Relaxed structures: P4/mmm MnPt(110) on Fm-3m CoSi2(110)

4 cells of MnPt(110) on 3 of CoSi2(110), with [001] along [1-10]; the film is strained by +2.9% and −0.4% in the plane and −1.4% along its normal. The learned potential PET-MAD placed the film on the substrate, for up to three pairs of terminations. DFT then relaxed up to 6 Å on each side of the interface, with the rest of the substrate held and the rest of the film rigid, and the same atoms of each slab alone.

The interface (21 Co, 24 Mn, 24 Pt and 42 Si atoms), relaxed in r2SCAN+rVV10:
111
Lattice="3.7533 0 0 0 15.9238 0 0 0 38.4" pbc="T T F"
Co 3.749 0.003 7.675
Si 1.874 1.279 7.744
Si 1.873 4.032 7.739
Co 3.749 5.311 7.675
Si 1.874 6.587 7.744
Si 1.873 9.34 7.739
Co 3.749 10.619 7.675
Si 1.874 11.895 7.744
Si 1.873 14.648 7.739
Si 0 1.322 9.518
Co 1.876 2.656 9.544
Si 0 3.992 9.518
Si 0 6.63 9.518
Co 1.876 7.964 9.544
Si 0 9.3 9.518
Si 0 11.938 9.518
Co 1.876 13.272 9.544
Si 0 14.608 9.518
Co 3.751 0.001 11.386
Si 1.876 1.327 11.418
Si 1.876 3.986 11.42
Co 3.751 5.308 11.386
Si 1.876 6.635 11.418
Si 1.876 9.294 11.42
Co 3.751 10.616 11.386
Si 1.876 11.943 11.418
Si 1.876 14.602 11.42
Si 0 1.327 13.269
Co 1.877 2.654 13.269
Si 0 3.981 13.269
Si 0 6.635 13.269
Co 1.877 7.962 13.269
Si 0 9.289 13.269
Si 0 11.943 13.269
Co 1.877 13.27 13.269
Si 0 14.597 13.269
Si 1.877 4.014 15.135
Co 0 5.32 15.142
Si 1.877 6.633 15.123
Si 1.877 9.291 15.124
Co 0 10.604 15.142
Si 1.877 11.909 15.135
Co 0 0 15.214
Si 1.877 1.362 15.157
Si 1.877 14.562 15.157
Si 0 1.522 16.925
Si 0 14.402 16.926
Si 0 6.626 16.998
Co 1.877 7.961 16.998
Si 0 9.296 16.998
Co 1.877 2.787 17.064
Si 0 4.095 17.084
Si 0 11.828 17.085
Co 1.877 13.137 17.064
Co 0 0 18.505
Si 1.877 1.253 18.741
Si 1.876 6.642 18.747
Si 1.876 9.28 18.747
Si 1.877 14.67 18.743
Co 0 5.363 18.989
Co 0 10.559 18.99
Si 1.876 3.907 19.08
Si 1.876 12.014 19.079
Mn 3.753 7.959 20.76
Pt 1.876 2.072 20.936
Pt 1.876 13.845 20.936
Mn 0 15.92 20.879
Mn 0 3.921 21.015
Pt 1.876 5.921 20.982
Pt 1.876 9.996 20.982
Mn 0 11.996 21.015
Mn 3.753 1.973 22.91
Mn 0 5.983 22.892
Pt 1.876 7.958 22.899
Mn 0 9.934 22.892
Mn 3.753 13.944 22.911
Pt 1.876 15.92 22.886
Pt 1.876 3.985 22.978
Pt 1.876 11.932 22.978
Pt 1.876 1.973 24.895
Mn 3.753 3.978 24.902
Pt 1.876 5.985 24.893
Mn 3.753 7.958 24.876
Pt 1.876 9.931 24.893
Mn 3.753 11.938 24.902
Pt 1.876 13.944 24.895
Mn 3.753 15.92 24.872
Mn 3.753 1.987 26.86
Pt 1.876 3.977 26.86
Mn 3.753 5.968 26.86
Pt 1.876 7.958 26.86
Mn 3.753 9.949 26.86
Pt 1.876 11.939 26.86
Mn 3.753 13.93 26.86
Pt 1.876 15.92 26.86
Pt 1.876 1.987 28.831
Mn 3.753 3.977 28.831
Pt 1.876 5.968 28.831
Mn 3.753 7.958 28.831
Pt 1.876 9.949 28.831
Mn 3.753 11.939 28.831
Pt 1.876 13.93 28.831
Mn 3.753 15.92 28.831
Mn 3.753 1.987 30.801
Pt 1.876 3.977 30.801
Mn 3.753 5.968 30.801
Pt 1.876 7.958 30.801
Mn 3.753 9.949 30.801
Pt 1.876 11.939 30.801
Mn 3.753 13.93 30.801
Pt 1.876 15.92 30.801

The strained slab of P4/mmm MnPt(110) alone (24 Mn and 24 Pt atoms), relaxed in r2SCAN+rVV10:
48
Lattice="3.7533 0 0 0 15.9238 0 0 0 23.04" pbc="T T F"
Mn 0.001 3.972 6.523
Mn 0.001 7.952 6.523
Mn 0.001 11.933 6.523
Mn 0.001 15.914 6.523
Pt 1.874 1.983 6.685
Pt 1.874 5.964 6.685
Pt 1.874 9.945 6.685
Pt 1.874 13.925 6.685
Mn 3.752 1.983 8.54
Mn 3.752 5.964 8.54
Mn 3.752 9.945 8.54
Mn 3.752 13.926 8.54
Pt 1.875 3.973 8.573
Pt 1.875 7.954 8.573
Pt 1.875 11.935 8.573
Pt 1.875 15.916 8.573
Pt 1.876 1.983 10.533
Mn 3.752 3.973 10.526
Pt 1.876 5.964 10.533
Mn 3.752 7.954 10.526
Pt 1.876 9.945 10.533
Mn 3.752 11.935 10.526
Pt 1.876 13.926 10.533
Mn 3.752 15.916 10.526
Mn 3.752 1.983 12.505
Pt 1.876 3.973 12.505
Mn 3.752 5.964 12.505
Pt 1.876 7.954 12.505
Mn 3.752 9.945 12.505
Pt 1.876 11.935 12.505
Mn 3.752 13.926 12.505
Pt 1.876 15.916 12.505
Pt 1.876 1.983 14.476
Mn 3.752 3.973 14.476
Pt 1.876 5.964 14.476
Mn 3.752 7.954 14.476
Pt 1.876 9.945 14.476
Mn 3.752 11.935 14.476
Pt 1.876 13.926 14.476
Mn 3.752 15.916 14.476
Mn 3.752 1.983 16.447
Pt 1.876 3.973 16.447
Mn 3.752 5.964 16.447
Pt 1.876 7.954 16.447
Mn 3.752 9.945 16.447
Pt 1.876 11.935 16.447
Mn 3.752 13.926 16.447
Pt 1.876 15.916 16.447
